Relaxed structures: Mg3CTe

Biaxial strain was applied to Mg3CTe in the (001) plane. Positive strain is tensile. Indices refer to the conventional cell of the ordered crystal (Pm-3m). The atoms and the rest of the lattice relaxed, so that the only stress is the imposed one.

Mg3CTe (Pm-3m), -1.6% biaxial strain in the (001) plane, relaxed in PBEsol (VASP):
{"group": "P4/mmm", "cell": {"a": 4.388, "c": 4.508}, "sites": [["C", "1a", 0, 0, 0], ["Mg", "1b", 0, 0, 0.5], ["Mg", "2f", 0, 0.5, 0], ["Te", "1d", 0.5, 0.5, 0.5]]}

Mg3CTe (Pm-3m), -0.8% biaxial strain in the (001) plane, relaxed in PBEsol (VASP):
{"group": "P4/mmm", "cell": {"a": 4.424, "c": 4.483}, "sites": [["C", "1a", 0, 0, 0], ["Mg", "1b", 0, 0, 0.5], ["Mg", "2f", 0, 0.5, 0], ["Te", "1d", 0.5, 0.5, 0.5]]}

Mg3CTe (Pm-3m), +0.8% biaxial strain in the (001) plane, relaxed in PBEsol (VASP):
{"group": "P4/mmm", "cell": {"a": 4.496, "c": 4.438}, "sites": [["C", "1a", 0, 0, 0], ["Mg", "1b", 0, 0, 0.5], ["Mg", "2f", 0, 0.5, 0], ["Te", "1d", 0.5, 0.5, 0.5]]}

Mg3CTe (Pm-3m), +1.6% biaxial strain in the (001) plane, relaxed in PBEsol (VASP):
{"group": "P4/mmm", "cell": {"a": 4.531, "c": 4.417}, "sites": [["C", "1a", 0, 0, 0], ["Mg", "1b", 0, 0, 0.5], ["Mg", "2f", 0, 0.5, 0], ["Te", "1d", 0.5, 0.5, 0.5]]}

Mg3CTe (Pm-3m), +1.6% biaxial strain in the (001) plane, other dimensions held, relaxed in PBEsol (VASP):
{"group": "P4/mmm", "cell": {"a": 4.531, "c": 4.46}, "sites": [["C", "1a", 0, 0, 0], ["Mg", "1b", 0, 0, 0.5], ["Mg", "2f", 0, 0.5, 0], ["Te", "1d", 0.5, 0.5, 0.5]]}
